Relaxed surfaces of Pd4Sn (I4/m)

Miller indices refer to the conventional cell with roughly a = 6.3 Å, c = 4.0 Å. A slab's termination, or an adsorbate's site, needn't be the most stable one. Unless it was free, the lattice is the bulk crystal's, which may come from another functional.

A (121) slab (24 Pd and 6 Sn atoms), relaxed in r2SCAN:
30
Lattice="4.8517 0 0 -2.3099 7.0686 0 0 0 25.7772" pbc="T T F"
Pd 1.591 2.728 7.139
Sn 3.988 1.302 7.189
Pd -0.807 4.134 7.174
Pd 1.632 5.544 7.169
Pd -0.774 6.963 7.167
Sn 0.828 4.187 9.416
Pd -1.566 5.599 9.447
Pd 0.792 1.357 9.452
Pd 3.223 2.774 9.456
Pd 0.867 7.015 9.454
Sn 4.847 -0.001 11.728
Pd 2.447 1.415 11.739
Pd 0.034 2.83 11.734
Pd 2.487 4.234 11.746
Pd 0.085 5.646 11.755
Pd 1.661 0.05 14.043
Pd 4.099 1.465 14.038
Sn 1.7 2.881 14.049
Pd -0.7 4.302 14.022
Pd 1.749 5.715 14.031
Pd 3.323 0.106 16.321
Pd 0.902 1.523 16.326
Pd 3.37 2.933 16.324
Pd 0.95 4.349 16.33
Sn -1.444 5.762 16.361
Pd 0.104 0.152 18.638
Sn 2.558 1.578 18.588
Pd 0.158 2.986 18.61
Pd 2.604 4.404 18.608
Pd 0.192 5.815 18.603

A (231) slab (56 Pd and 14 Sn atoms), relaxed in r2SCAN:
70
Lattice="9.7035 0 0 -0.6153 10.2103 0 0 0 25.4125" pbc="T T F"
Sn 9.071 10.003 7.337
Pd 1.741 8.756 7.538
Pd 6.705 8.76 7.616
Pd 9.05 7.348 7.905
Pd 4.189 7.43 7.897
Pd 1.757 6.045 8.118
Pd 6.6 6.053 8.197
Pd 9.001 4.642 8.38
Pd 4.157 4.702 8.412
Sn 6.543 3.322 8.747
Sn 1.713 3.353 8.743
Pd 8.962 1.911 8.918
Pd 4.116 1.992 9.018
Pd 1.702 0.633 9.257
Pd 6.503 0.618 9.275
Pd 3.469 9.494 9.584
Pd 8.266 9.423 9.805
Pd 1.017 8.075 10.04
Pd 5.816 8.069 10.071
Sn 3.379 6.663 10.302
Sn 8.216 6.642 10.354
Pd 0.904 5.287 10.622
Pd 5.746 5.263 10.696
Pd 8.188 3.87 10.915
Pd 3.32 3.877 10.968
Pd 0.861 2.483 11.229
Pd 5.714 2.505 11.279
Pd 3.288 1.141 11.552
Pd 8.13 1.155 11.582
Sn 0.248 9.984 11.928
Sn 5.092 9.999 11.892
Pd 2.68 8.617 12.202
Pd 7.467 8.598 12.311
Pd 0.19 7.238 12.554
Pd 5.047 7.197 12.601
Pd 2.579 5.854 12.812
Pd 7.435 5.812 12.858
Pd 0.159 4.453 13.101
Pd 4.945 4.434 13.211
Sn 2.533 3.052 13.52
Sn 7.378 3.066 13.485
Pd 0.111 1.685 13.83
Pd 4.953 1.7 13.861
Pd 2.527 0.335 14.134
Pd 7.379 0.358 14.184
Pd 4.305 9.174 14.445
Pd 9.141 9.181 14.498
Pd 1.88 7.788 14.716
Pd 6.721 7.764 14.79
Sn 4.247 6.387 15.11
Sn 9.113 6.409 15.059
Pd 1.81 4.981 15.341
Pd 6.608 4.975 15.373
Pd 9.063 3.627 15.607
Pd 4.157 3.557 15.829
Pd 1.738 2.222 16.137
Pd 6.539 2.207 16.155
Pd 4.125 0.848 16.395
Pd 8.982 0.929 16.494
Sn 1.082 9.729 16.666
Sn 5.913 9.698 16.669
Pd 3.469 8.349 17.001
Pd 8.328 8.409 17.033
Pd 1.026 6.998 17.215
Pd 5.869 7.006 17.294
Pd 3.436 5.621 17.515
Pd 8.279 5.703 17.508
Pd 0.92 4.291 17.796
Pd 5.884 4.295 17.875
Sn 8.258 3.048 18.075

A (001) slab (24 Pd and 6 Sn atoms), relaxed in r2SCAN:
30
Lattice="6.2335 0 0 0 6.2335 0 0 0 24.4175" pbc="T T F"
Sn 0 0 7.2
Pd 2.45 1.221 7.179
Pd 5.013 2.45 7.179
Pd 1.221 3.783 7.179
Pd 3.783 5.013 7.179
Sn 3.117 3.117 9.096
Pd 4.35 0.617 9.183
Pd 0.617 1.884 9.183
Pd 5.616 4.35 9.183
Pd 1.884 5.616 9.183
Sn 0 0 11.198
Pd 2.494 1.247 11.196
Pd 4.987 2.494 11.196
Pd 1.247 3.74 11.196
Pd 3.74 4.987 11.196
Pd 4.363 0.623 13.222
Pd 0.623 1.87 13.222
Sn 3.117 3.117 13.22
Pd 5.611 4.363 13.222
Pd 1.87 5.611 13.222
Pd 2.499 1.233 15.235
Pd 5.001 2.499 15.235
Pd 1.233 3.734 15.235
Pd 3.734 5.001 15.235
Sn 0 0 15.321
Pd 4.337 0.666 17.239
Pd 0.666 1.896 17.239
Sn 3.117 3.117 17.218
Pd 5.567 4.337 17.239
Pd 1.896 5.567 17.239

A (100) slab (20 Pd and 5 Sn atoms), relaxed in r2SCAN:
25
Lattice="4.055 0 0 0 6.2335 0 0 0 29.2272" pbc="T T F"
Pd 0 3.805 7.276
Pd 2.028 1.831 7.834
Sn 0 0.03 8.337
Pd 2.028 4.418 8.972
Pd 0 2.51 9.652
Pd 2.028 0.628 10.283
Pd 0 5.013 10.861
Sn 2.028 3.135 11.483
Pd 0 1.243 12.133
Pd 2.028 5.615 12.734
Pd 0 3.738 13.365
Pd 2.028 1.875 14
Sn 0 0 14.614
Pd 2.028 4.359 15.227
Pd 0 2.496 15.862
Pd 2.028 0.619 16.494
Pd 0 4.991 17.094
Sn 2.028 3.099 17.745
Pd 0 1.22 18.366
Pd 2.028 5.605 18.944
Pd 0 3.723 19.575
Pd 2.028 1.815 20.255
Sn 0 6.204 20.89
Pd 2.028 4.403 21.393
Pd 0 2.428 21.952
